Relaxed structures from a DFT study of an O vacancy holding one H in amorphous In-Ga-Zn oxide (In:Ga:Zn = 2:1:1)

They can include metastable forms and reference structures, such as a clean host or a free molecule. Learned potentials proposed many of the starting structures, and made any amorphous part.

A periodic cell (Ga18HIn36O98Zn18, charge +1), relaxed in r2SCAN:
171
Lattice="12.996 0 0 0 12.996 0 0 0 12.996" pbc="T T T"
O 5.939 5.351 0.012
O 3.358 1.093 0.082
O 2.957 6.333 0.093
O 5.309 8.384 0.207
Zn 4.177 11.672 0.158
O 11.041 12.46 0.246
O 10.457 2.169 0.329
In 10.399 6.357 0.366
In 7.332 8.622 0.457
O 8.418 12.494 0.451
O 5.591 12.831 0.855
Zn 8.94 3.521 1.044
In 12.122 3.482 1.037
Ga 9.789 0.588 1.223
Zn 6.064 3.787 1.217
In 4.752 6.652 1.187
O 1.058 10.439 1.201
Zn 2.477 4.38 1.394
O 8.708 7.301 1.419
Ga 2.488 9.074 1.441
O 8.147 1.816 1.504
O 0.586 5.03 1.505
O 10.454 4.653 1.734
O 1.058 7.851 1.848
Zn 7.067 11.941 1.825
O 1.129 0.405 1.877
O 3.698 10.682 1.854
In 4.265 1.189 1.978
O 11.433 7.305 1.983
O 7.096 10.039 1.973
O 7.586 4.436 2.272
O 3.994 5.221 2.462
O 3.7 8.125 2.486
O 10.721 10.102 2.53
O 2.805 2.818 2.586
Ga 7.616 6.197 2.633
In 12.728 9.475 2.571
O 6.232 7.327 2.668
In 2.083 11.782 2.725
O 5.556 2.606 2.814
In 5.285 9.448 2.791
O 12.183 2.408 2.874
O 10.021 0.297 3.047
In 9.852 8.255 2.974
In 0.088 6.384 3.147
In 1.15 1.881 3.442
In 7.463 1.949 3.474
Ga 10.136 4.81 3.545
O 6.817 12.905 3.504
O 3.323 0.295 3.707
Zn 4.228 3.714 3.704
Zn 3.553 6.604 3.838
Zn 10.132 11.436 3.804
Ga 10.827 1.733 3.883
O 8.969 6.229 3.938
O 0.88 10.684 3.92
O 9.55 3.14 4.119
O 11.699 5.286 4.341
O 1.749 6.144 4.422
O 12.776 8.174 4.419
O 5.817 10.136 4.701
O 9.603 8.764 4.923
Ga 6.76 11.768 4.946
O 0.905 3.157 5.141
O 0.978 0.574 5.261
O 4.167 4.652 5.342
H 6.141 6.597 5.307
O 3.615 7.88 5.301
O 8.597 11.524 5.261
O 11.378 11.247 5.377
Ga 2.88 0.431 5.534
O 7.373 2.374 5.508
O 10.92 1.34 5.668
Zn 8.854 6.967 5.81
In 11.525 9.065 5.836
In 0.459 11.561 5.782
In 2.075 4.639 5.878
In 1.58 7.859 5.877
In 5.447 8.461 5.965
O 2.704 11.665 6.076
Ga 11.786 5.517 6.173
Zn 12.778 2.04 6.265
O 5.747 12.514 6.316
Zn 10.203 12.625 6.283
In 9.229 3.11 6.36
Zn 8.836 9.976 6.389
In 5.95 5.151 6.476
O 10.703 6.955 6.562
O 7.538 8.466 6.601
O 3.723 1.565 6.745
In 5.871 1.62 6.717
O 0.433 6.088 6.723
O 0.544 9.533 6.743
O 8.167 5.085 6.782
O 11.162 3.98 6.914
In 4.242 11.455 7.418
O 10.44 9.568 7.617
O 4.663 9.387 7.692
O 5.534 3.577 7.773
O 2.345 4.523 7.914
O 5.848 6.758 8.019
O 2.251 7.562 7.994
O 12.766 11.952 7.993
O 9.476 12.235 7.976
O 12.701 1.942 8.17
O 9.633 2.415 8.285
Zn 10.551 7.736 8.309
Ga 7.206 7.984 8.344
O 7.039 1.37 8.431
In 3.555 3.041 8.59
In 1.127 10.384 8.597
Ga 11.36 3.163 8.699
Zn 8.493 5.316 8.696
In 1.045 6.016 8.759
O 2.426 12.176 8.811
Ga 3.598 8.408 8.868
O 8.8 7.256 9.038
In 10.982 11.182 8.999
In 0.9 0.583 9.166
In 8.853 0.739 9.325
O 5.122 11.682 9.283
O 12.587 4.53 9.5
O 12.062 7.245 9.492
Zn 5.816 0.392 9.575
Zn 6.629 3.028 9.567
O 7.419 9.291 9.562
Zn 5.338 5.889 9.653
O 9.979 4.768 9.793
O 4.888 1.999 9.944
O 2.644 9.674 9.854
O 2.087 2.254 10.036
O 7.05 4.903 10.085
O 12.781 10.138 10.212
O 4.145 4.569 10.326
O 4.361 7.55 10.364
Zn 3.426 11.479 10.377
Ga 11.389 5.758 10.507
O 10.237 9.721 10.542
O 10.255 12.618 10.54
O 11.115 2.591 10.584
In 6.595 10.779 10.639
Ga 8.773 8.394 10.72
Ga 11.754 8.602 10.832
O 7.238 12.731 10.833
O 8.178 2.217 10.918
O 1.426 5.847 10.876
In 0.768 3.615 11.039
O 0.256 0.038 11.094
Ga 9.53 3.441 11.064
Ga 3.119 5.449 11.52
O 10.338 7.299 11.461
In 3.981 2.529 11.712
O 7.594 7.331 11.73
O 4.837 10.502 11.663
In 11.506 0.943 11.776
Ga 7.333 5.527 11.84
Ga 4.213 8.747 11.783
O 8.137 9.922 12.024
In 1.057 10.195 12.003
In 9.666 11.329 12.129
O 2.463 11.767 12.082
O 12.011 5.325 12.258
O 12.813 8.451 12.306
O 2.529 3.844 12.424
O 8.93 4.67 12.405
In 7.099 0.992 12.6
O 0.163 2.344 12.609
O 2.587 8.863 12.591
In 1.403 0.535 12.811
O 5.788 2.568 12.755
In 0.807 6.725 12.975

A periodic cell (Ga18HIn36O98Zn18, charge +1), relaxed in HSE06:
171
Lattice="12.996 0 0 0 12.996 0 0 0 12.996" pbc="T T T"
O 5.934 5.347 0.005
O 3.343 1.132 0.077
O 2.946 6.365 0.065
O 5.318 8.354 0.182
Zn 4.167 11.646 0.159
O 11.006 12.459 0.221
O 10.466 2.158 0.351
In 10.403 6.363 0.369
In 7.33 8.623 0.446
O 8.4 12.509 0.449
O 5.557 12.845 0.855
In 12.123 3.482 1.049
Zn 8.953 3.515 1.05
Ga 9.781 0.583 1.226
Zn 6.087 3.776 1.204
In 4.748 6.643 1.175
O 1.058 10.432 1.218
Zn 2.462 4.366 1.4
O 8.721 7.33 1.426
Ga 2.489 9.071 1.439
O 8.146 1.816 1.523
O 0.581 5.038 1.512
O 10.463 4.653 1.732
Zn 7.035 11.945 1.813
O 1.153 0.408 1.871
O 1.058 7.855 1.862
O 7.052 10.042 1.936
O 3.691 10.672 1.863
In 4.238 1.198 1.972
O 11.437 7.276 1.993
O 7.594 4.453 2.251
O 3.965 5.234 2.45
O 3.71 8.123 2.467
O 2.796 2.811 2.602
Ga 7.629 6.209 2.619
O 6.229 7.314 2.649
In 12.759 9.482 2.608
O 10.761 10.081 2.553
In 2.09 11.784 2.718
O 5.55 2.598 2.8
In 5.282 9.435 2.787
O 12.196 2.406 2.876
O 10.043 0.296 3.04
In 9.888 8.244 2.976
In 0.093 6.391 3.16
In 1.149 1.869 3.45
In 7.435 1.919 3.472
Ga 10.147 4.817 3.542
O 6.825 12.885 3.51
O 3.332 0.282 3.699
Zn 4.236 3.732 3.687
Zn 3.529 6.626 3.829
Zn 10.165 11.436 3.805
Ga 10.829 1.739 3.879
O 8.971 6.228 3.93
O 0.904 10.701 3.926
O 9.572 3.154 4.134
O 11.702 5.303 4.345
O 1.741 6.144 4.441
O 12.791 8.182 4.439
O 5.83 10.116 4.685
O 9.632 8.751 4.916
Ga 6.772 11.75 4.947
O 0.929 3.136 5.148
O 1.001 0.556 5.259
O 4.173 4.648 5.343
H 6.115 6.61 5.325
O 3.601 7.904 5.295
O 8.607 11.509 5.255
O 11.407 11.239 5.382
Ga 2.899 0.422 5.529
O 7.387 2.34 5.498
O 10.946 1.331 5.651
Zn 8.862 6.966 5.804
In 11.538 9.07 5.844
In 0.483 11.551 5.788
In 2.085 4.626 5.867
In 1.585 7.847 5.907
In 5.439 8.46 5.953
O 2.722 11.672 6.103
Ga 11.785 5.521 6.179
Zn 12.785 2.024 6.264
O 5.763 12.492 6.319
Zn 10.228 12.621 6.284
In 9.221 3.133 6.352
Zn 8.846 9.957 6.369
In 5.936 5.156 6.494
O 10.705 6.957 6.57
O 7.532 8.464 6.595
O 3.756 1.552 6.729
In 5.889 1.603 6.715
O 0.433 6.076 6.734
O 8.149 5.076 6.781
O 0.563 9.537 6.763
O 11.149 3.991 6.916
In 4.261 11.441 7.418
O 10.45 9.575 7.61
O 4.669 9.378 7.679
O 5.535 3.565 7.765
O 2.344 4.49 7.894
O 5.865 6.751 8.029
O 2.275 7.508 7.99
O 12.737 11.946 8.013
O 9.487 12.257 7.976
O 12.693 1.939 8.172
O 9.623 2.43 8.265
Zn 10.556 7.746 8.315
Ga 7.204 7.995 8.338
O 7.033 1.357 8.432
In 3.564 3.036 8.587
In 1.101 10.412 8.621
Ga 11.355 3.161 8.694
Zn 8.489 5.337 8.7
In 1.06 5.975 8.752
O 2.384 12.193 8.831
Ga 3.591 8.406 8.852
O 8.796 7.275 9.037
In 10.96 11.185 9
In 0.884 0.597 9.183
In 8.859 0.759 9.307
O 5.098 11.691 9.283
O 12.58 4.518 9.511
O 12.053 7.25 9.51
Zn 5.816 0.392 9.588
Zn 6.617 3.026 9.568
O 7.402 9.289 9.57
Zn 5.342 5.902 9.671
O 9.979 4.785 9.798
O 2.639 9.676 9.81
O 4.875 1.999 9.947
O 2.083 2.27 10.023
O 7.052 4.905 10.093
O 4.141 4.577 10.324
O 12.793 10.146 10.256
O 4.355 7.564 10.351
Zn 3.398 11.471 10.374
Ga 11.397 5.761 10.512
O 10.242 9.727 10.533
O 10.234 12.628 10.533
O 11.076 2.58 10.575
In 6.575 10.775 10.631
Ga 8.774 8.399 10.722
Ga 11.756 8.605 10.848
O 8.169 2.211 10.899
O 1.421 5.808 10.859
O 7.214 12.716 10.85
Ga 9.506 3.45 11.041
In 0.784 3.613 11.034
O 0.244 0.093 11.111
Ga 3.109 5.446 11.518
O 10.334 7.32 11.481
In 3.994 2.545 11.713
O 7.609 7.329 11.74
O 4.83 10.494 11.655
In 11.484 0.956 11.779
Ga 7.336 5.528 11.846
Ga 4.211 8.739 11.78
O 8.136 9.925 12.017
In 1.048 10.195 12.035
In 9.631 11.353 12.106
O 2.441 11.776 12.091
O 12.007 5.356 12.266
O 12.831 8.434 12.308
O 2.547 3.849 12.431
O 8.925 4.658 12.401
In 7.086 0.982 12.6
O 0.157 2.378 12.607
O 2.596 8.896 12.592
O 5.803 2.562 12.738
In 1.402 0.56 12.809
In 0.796 6.715 12.993

A periodic cell (Ga18HIn36O98Zn18, charge -1), relaxed in r2SCAN:
171
Lattice="12.996 0 0 0 12.996 0 0 0 12.996" pbc="T T T"
O 3.336 1.177 0.118
O 3.009 6.416 0.065
O 5.325 8.379 0.114
Zn 4.159 11.658 0.155
O 11.011 12.441 0.262
O 10.509 2.147 0.416
In 10.489 6.428 0.379
O 8.392 12.464 0.439
In 7.327 8.572 0.532
O 5.546 12.835 0.856
Zn 9.012 3.509 1.001
In 12.168 3.485 1.084
Zn 6.111 3.743 1.142
Ga 9.759 0.563 1.24
In 4.839 6.652 1.15
O 8.955 7.55 1.22
O 1.051 10.452 1.239
O 8.152 1.794 1.447
Zn 2.514 4.395 1.414
Ga 2.525 9.098 1.422
O 0.626 5.05 1.511
O 10.511 4.685 1.712
Zn 7.03 11.943 1.809
O 1.155 0.426 1.915
O 1.139 7.858 1.877
O 3.69 10.698 1.89
In 4.239 1.199 2.012
O 7.017 10.054 2.021
O 11.519 7.333 2.061
O 7.643 4.339 2.205
O 3.796 8.135 2.395
O 4.004 5.285 2.474
O 6.43 7.289 2.501
O 10.757 10.107 2.539
O 2.813 2.846 2.634
In 12.738 9.432 2.6
O 5.546 2.633 2.788
In 2.071 11.785 2.761
O 12.233 2.409 2.913
In 9.8 8.256 2.937
In 5.257 9.495 2.933
O 10.04 0.307 3.059
Ga 7.249 5.826 3.21
In 0.104 6.373 3.168
In 7.485 2.031 3.422
In 1.193 1.87 3.517
Ga 10.135 4.848 3.509
O 6.853 12.954 3.466
Zn 4.26 3.78 3.714
O 3.309 0.297 3.771
Zn 3.456 6.724 3.775
Zn 10.188 11.435 3.799
Ga 10.843 1.752 3.884
O 8.961 6.242 3.918
O 0.878 10.69 3.961
O 9.574 3.164 4.092
O 11.693 5.284 4.347
H 6.502 5.085 4.415
O 1.751 6.103 4.423
O 12.823 8.17 4.465
O 5.782 10.209 4.846
O 9.661 8.781 4.893
Ga 6.834 11.818 4.902
O 3.475 8.166 5.122
O 0.884 3.142 5.189
O 8.649 11.534 5.238
O 1.022 0.549 5.354
O 4.128 4.639 5.388
O 11.397 11.261 5.396
O 7.436 2.323 5.483
Ga 2.92 0.389 5.637
O 10.934 1.351 5.669
Zn 8.898 6.982 5.817
In 5.47 8.16 5.828
In 11.543 9.071 5.849
In 0.466 11.553 5.831
In 2.068 4.632 5.902
In 1.564 7.887 5.878
Ga 11.789 5.517 6.176
O 2.779 11.638 6.224
Zn 12.767 2.034 6.316
O 5.829 12.582 6.262
Zn 10.215 12.635 6.287
In 9.233 3.135 6.362
In 5.944 5.237 6.436
Zn 8.853 9.972 6.364
O 10.737 6.972 6.573
O 7.665 8.435 6.602
O 3.746 1.613 6.748
In 5.888 1.686 6.696
O 0.437 6.085 6.723
O 8.194 5.087 6.763
O 0.545 9.552 6.805
O 11.172 3.982 6.924
In 4.559 11.167 7.158
O 10.464 9.582 7.628
O 4.88 9.155 7.654
O 5.555 3.606 7.758
O 2.283 4.455 7.942
O 2.359 7.447 7.915
O 12.725 11.982 8.015
O 9.467 12.239 7.972
O 12.667 1.963 8.22
O 6.012 6.659 8.151
O 9.623 2.415 8.291
Zn 10.553 7.751 8.323
Ga 7.215 8.041 8.325
O 7.022 1.352 8.422
In 3.568 3.029 8.577
In 1.165 10.48 8.622
Ga 11.336 3.202 8.729
Zn 8.452 5.365 8.685
In 1.055 6.02 8.758
Ga 3.662 8.33 8.811
In 10.97 11.187 9.008
O 2.324 12.266 8.97
O 8.819 7.279 9.059
O 5.139 11.584 9.135
In 0.846 0.643 9.265
In 8.832 0.73 9.322
Zn 5.743 0.324 9.471
O 12.597 4.548 9.524
O 12.107 7.265 9.48
O 7.479 9.335 9.549
Zn 6.612 2.986 9.562
O 10.005 4.773 9.726
Zn 5.407 5.819 9.718
O 2.742 9.656 9.715
O 4.867 1.95 9.918
O 2.083 2.298 10.111
O 7.119 4.811 10.124
O 12.828 10.144 10.246
O 4.155 4.532 10.332
Zn 3.454 11.468 10.315
O 4.304 7.468 10.379
Ga 11.391 5.781 10.502
O 11.092 2.61 10.614
O 10.261 9.728 10.576
In 6.586 10.759 10.644
O 10.225 12.613 10.559
Ga 8.772 8.383 10.74
Ga 11.786 8.605 10.835
O 7.155 12.728 10.801
O 8.196 2.172 10.919
O 1.467 5.886 10.868
Ga 9.486 3.467 10.992
In 0.785 3.693 11.092
O 0.201 0.03 11.181
O 10.372 7.281 11.416
Ga 3.173 5.511 11.502
O 4.792 10.52 11.611
In 3.957 2.551 11.684
O 7.575 7.312 11.706
Ga 4.183 8.74 11.743
In 11.459 0.963 11.814
Ga 7.371 5.516 11.861
O 8.107 9.902 12.045
In 1.004 10.278 12.065
In 9.661 11.287 12.145
O 2.466 11.804 12.096
O 12.069 5.365 12.251
O 8.973 4.657 12.376
O 12.796 8.469 12.352
O 2.563 3.918 12.452
In 7.084 0.963 12.568
O 0.178 2.379 12.625
O 2.564 8.934 12.562
O 5.794 2.546 12.685
In 1.404 0.571 12.838
O 5.905 5.294 12.932
In 0.859 6.758 12.983

A periodic cell (Ga18HIn36O98Zn18, charge -1), relaxed in HSE06:
171
Lattice="12.996 0 0 0 12.996 0 0 0 12.996" pbc="T T T"
O 3.001 6.434 0.041
In 0.854 6.743 0.008
O 3.317 1.2 0.101
O 5.343 8.346 0.095
Zn 4.144 11.639 0.154
O 10.975 12.441 0.233
O 10.515 2.138 0.428
In 10.499 6.444 0.39
O 8.373 12.477 0.43
In 7.333 8.563 0.538
O 5.512 12.844 0.856
Zn 9.023 3.504 1.01
In 12.165 3.488 1.091
Zn 6.126 3.727 1.13
In 4.838 6.642 1.145
Ga 9.751 0.56 1.238
O 8.991 7.598 1.223
O 1.054 10.437 1.253
Zn 2.501 4.381 1.416
Ga 2.531 9.091 1.431
O 8.152 1.788 1.461
O 0.62 5.056 1.516
O 10.518 4.689 1.713
Zn 7.004 11.951 1.796
O 1.172 0.426 1.906
O 1.149 7.856 1.895
O 3.68 10.693 1.901
In 4.21 1.208 1.994
O 6.979 10.057 1.986
O 11.534 7.317 2.073
O 7.646 4.326 2.204
O 3.817 8.137 2.389
O 3.977 5.296 2.461
O 6.44 7.262 2.473
O 2.801 2.836 2.636
In 12.77 9.433 2.632
O 10.803 10.093 2.566
O 5.534 2.616 2.771
In 2.073 11.788 2.752
O 12.244 2.41 2.909
In 9.84 8.254 2.943
In 5.255 9.5 2.929
O 10.066 0.306 3.047
Ga 7.254 5.813 3.207
In 0.11 6.376 3.181
In 7.456 2.008 3.416
In 1.191 1.861 3.517
Ga 10.146 4.853 3.51
O 6.866 12.934 3.472
Zn 4.265 3.792 3.694
O 3.313 0.29 3.754
Zn 3.433 6.739 3.77
Zn 10.224 11.442 3.8
Ga 10.847 1.757 3.879
O 8.962 6.236 3.913
O 0.897 10.706 3.963
O 9.597 3.175 4.111
H 6.495 5.053 4.397
O 11.697 5.299 4.353
O 1.741 6.098 4.436
O 12.839 8.178 4.486
O 5.8 10.181 4.826
O 9.691 8.77 4.887
Ga 6.846 11.794 4.902
O 3.442 8.181 5.119
O 0.907 3.117 5.192
O 8.661 11.521 5.229
O 1.045 0.53 5.348
O 4.118 4.611 5.387
O 11.426 11.255 5.402
O 7.446 2.303 5.469
Ga 2.939 0.383 5.623
O 10.968 1.333 5.649
Zn 8.899 6.986 5.817
In 5.437 8.122 5.832
In 0.49 11.544 5.833
In 2.072 4.618 5.889
In 1.564 7.881 5.904
In 11.554 9.079 5.856
Ga 11.787 5.525 6.183
O 2.805 11.648 6.237
Zn 12.771 2.019 6.312
Zn 8.868 9.96 6.346
O 5.851 12.557 6.266
Zn 10.236 12.633 6.286
In 9.215 3.174 6.354
In 5.92 5.275 6.436
O 10.742 6.98 6.581
O 7.681 8.443 6.609
O 3.781 1.597 6.733
In 5.907 1.677 6.688
O 0.437 6.075 6.733
O 8.184 5.089 6.766
O 0.559 9.564 6.817
O 11.159 3.995 6.923
In 4.57 11.164 7.164
O 4.857 9.155 7.638
O 10.48 9.591 7.625
O 5.559 3.609 7.734
O 2.282 4.433 7.922
O 2.355 7.422 7.924
O 12.693 11.973 8.037
O 9.471 12.261 7.97
O 12.662 1.966 8.22
O 6.059 6.655 8.191
O 9.613 2.432 8.265
Zn 10.564 7.761 8.329
Ga 7.23 8.054 8.323
O 7.017 1.348 8.418
In 3.586 3.039 8.561
In 1.127 10.497 8.648
Ga 11.328 3.205 8.721
Zn 8.437 5.394 8.695
In 1.062 5.986 8.753
Ga 3.642 8.341 8.805
In 10.942 11.193 9.007
O 2.276 12.273 8.988
O 8.832 7.304 9.072
O 5.116 11.594 9.138
In 0.833 0.663 9.276
In 8.838 0.755 9.299
Zn 5.748 0.328 9.475
O 12.586 4.54 9.538
O 12.102 7.268 9.5
Zn 6.599 2.993 9.55
O 7.459 9.334 9.566
O 10 4.789 9.734
O 2.717 9.665 9.688
Zn 5.416 5.845 9.75
O 4.853 1.957 9.907
O 2.086 2.315 10.096
O 7.123 4.808 10.141
O 4.157 4.545 10.33
O 12.839 10.146 10.295
Zn 3.427 11.46 10.31
O 4.297 7.494 10.366
Ga 11.391 5.787 10.513
O 10.199 12.622 10.549
O 11.054 2.597 10.599
O 10.267 9.737 10.575
In 6.568 10.756 10.644
Ga 8.773 8.389 10.751
O 7.126 12.717 10.816
O 8.188 2.162 10.899
O 1.462 5.848 10.854
Ga 11.79 8.607 10.854
Ga 9.461 3.473 10.973
In 0.798 3.687 11.083
O 0.187 0.096 11.188
O 10.375 7.298 11.436
Ga 3.16 5.498 11.502
O 4.784 10.511 11.607
In 3.962 2.556 11.672
O 7.599 7.303 11.727
In 11.432 0.974 11.811
Ga 4.191 8.73 11.75
Ga 7.378 5.512 11.874
O 8.104 9.903 12.043
In 1.015 10.257 12.09
In 9.627 11.306 12.121
O 2.439 11.808 12.104
O 12.062 5.393 12.263
O 8.965 4.635 12.376
O 12.821 8.445 12.355
O 2.578 3.916 12.453
In 7.071 0.956 12.563
O 0.173 2.414 12.625
O 2.586 8.954 12.577
O 5.793 2.53 12.672
In 1.395 0.591 12.833
O 5.907 5.286 12.936

A periodic cell (Ga18HIn36O98Zn18, charge +1), relaxed in r2SCAN:
171
Lattice="12.996 0 0 0 12.996 0 0 0 12.996" pbc="T T T"
O 3.371 1.09 0.086
O 2.955 6.327 0.087
O 6.084 5.406 0.177
Zn 4.19 11.677 0.156
O 11.063 12.452 0.243
O 10.468 2.144 0.341
O 5.351 8.334 0.284
In 10.386 6.328 0.35
In 7.358 8.674 0.431
O 8.428 12.443 0.462
O 5.605 12.815 0.868
Zn 8.978 3.458 1.019
In 12.132 3.466 1.034
Ga 9.797 0.55 1.225
Zn 6.08 3.738 1.224
In 4.707 6.629 1.205
O 1.054 10.433 1.196
Zn 2.463 4.352 1.386
O 8.632 7.276 1.443
O 8.146 1.763 1.489
O 0.584 5.027 1.505
Ga 2.485 9.071 1.476
O 10.464 4.634 1.731
Zn 7.088 11.92 1.847
O 1.101 0.427 1.866
O 11.417 7.295 1.938
O 1.069 7.847 1.857
O 3.663 10.709 1.873
In 4.263 1.168 1.99
O 7.041 9.989 2.025
O 7.634 4.292 2.308
O 3.961 5.223 2.472
O 3.761 8.128 2.515
O 10.683 10.078 2.517
O 2.799 2.806 2.583
Ga 7.745 6.046 2.592
In 12.707 9.489 2.558
In 2.027 11.804 2.723
O 5.543 2.596 2.822
O 12.169 2.413 2.883
In 5.194 9.599 2.876
O 10.031 0.265 3.047
O 6.277 7.096 3.009
In 9.864 8.213 2.993
In 0.073 6.396 3.139
In 1.134 1.897 3.446
In 7.473 1.961 3.469
O 6.814 12.902 3.511
Ga 10.21 4.744 3.557
O 3.315 0.278 3.7
Zn 4.21 3.701 3.71
Zn 10.109 11.408 3.807
Ga 10.834 1.691 3.893
O 9.047 6.179 3.922
Zn 3.497 6.577 3.891
H 5.967 6.764 3.88
O 0.855 10.684 3.921
O 9.573 3.104 4.126
O 11.748 5.263 4.352
O 1.696 6.178 4.443
O 12.708 8.188 4.382
O 5.774 10.191 4.776
O 9.563 8.74 4.928
Ga 6.752 11.814 4.991
O 0.892 3.16 5.15
O 0.962 0.578 5.238
O 4.097 4.746 5.284
O 3.579 7.928 5.3
O 8.585 11.523 5.277
O 11.358 11.24 5.374
Ga 2.864 0.447 5.525
O 7.412 2.324 5.511
O 10.926 1.313 5.679
Zn 8.845 6.919 5.814
In 11.493 9.069 5.831
In 0.438 11.572 5.784
In 2.037 4.651 5.895
In 1.548 7.878 5.892
In 5.381 8.496 6.059
O 2.684 11.685 6.074
Ga 11.789 5.516 6.184
Zn 12.762 2.042 6.266
Zn 10.172 12.612 6.285
In 9.237 3.106 6.371
In 5.944 5.223 6.41
Zn 8.8 9.955 6.386
O 5.739 12.559 6.358
O 10.708 6.956 6.554
O 7.507 8.454 6.592
O 3.705 1.595 6.728
In 5.866 1.675 6.721
O 0.427 6.108 6.742
O 0.511 9.541 6.736
O 8.215 5.09 6.784
O 11.193 3.961 6.907
In 4.213 11.511 7.439
O 10.42 9.57 7.618
O 5.521 3.624 7.749
O 4.587 9.442 7.756
O 2.35 4.565 7.933
O 5.826 6.81 8.029
O 2.206 7.631 8.042
O 12.774 11.953 7.988
O 9.465 12.239 7.99
O 12.722 1.944 8.176
O 9.657 2.418 8.299
Zn 10.555 7.737 8.3
Ga 7.222 7.989 8.347
O 7.05 1.413 8.435
In 3.558 3.065 8.578
In 1.123 10.367 8.592
Ga 11.38 3.159 8.7
Zn 8.493 5.317 8.699
In 1.036 6.043 8.774
O 2.433 12.158 8.81
Ga 3.564 8.434 8.942
O 8.808 7.259 9.045
In 10.984 11.185 8.99
In 0.915 0.577 9.16
In 8.857 0.751 9.333
O 5.112 11.711 9.316
O 12.589 4.537 9.495
O 12.06 7.25 9.493
O 7.447 9.316 9.544
Zn 5.834 0.417 9.569
Zn 6.623 3.056 9.562
Zn 5.334 5.893 9.631
O 9.978 4.78 9.802
O 4.89 2.017 9.931
O 2.594 9.688 9.943
O 2.098 2.257 10.032
O 7.049 4.921 10.11
O 12.774 10.145 10.205
O 4.165 4.579 10.347
O 4.35 7.547 10.408
Zn 3.438 11.482 10.393
Ga 11.395 5.761 10.505
O 10.246 9.726 10.547
O 10.271 12.626 10.539
O 11.141 2.606 10.597
In 6.606 10.796 10.617
Ga 8.787 8.405 10.706
Ga 11.765 8.608 10.833
O 7.252 12.745 10.83
O 8.194 2.222 10.934
O 1.412 5.851 10.885
In 0.762 3.605 11.027
O 0.275 0.038 11.088
Ga 9.542 3.446 11.055
Ga 3.104 5.453 11.507
O 10.345 7.31 11.472
In 3.977 2.522 11.703
O 7.601 7.355 11.724
O 4.892 10.469 11.703
In 11.521 0.94 11.772
Ga 4.265 8.727 11.843
Ga 7.353 5.548 11.857
O 8.148 9.943 12.011
In 1.114 10.162 11.97
In 9.698 11.325 12.119
O 2.487 11.764 12.092
O 12.012 5.318 12.255
O 12.855 8.442 12.283
O 2.527 3.842 12.417
O 8.949 4.676 12.417
In 7.109 0.977 12.609
O 0.174 2.338 12.607
O 2.643 8.867 12.642
O 5.802 2.578 12.728
In 1.413 0.531 12.806
In 0.795 6.705 12.982
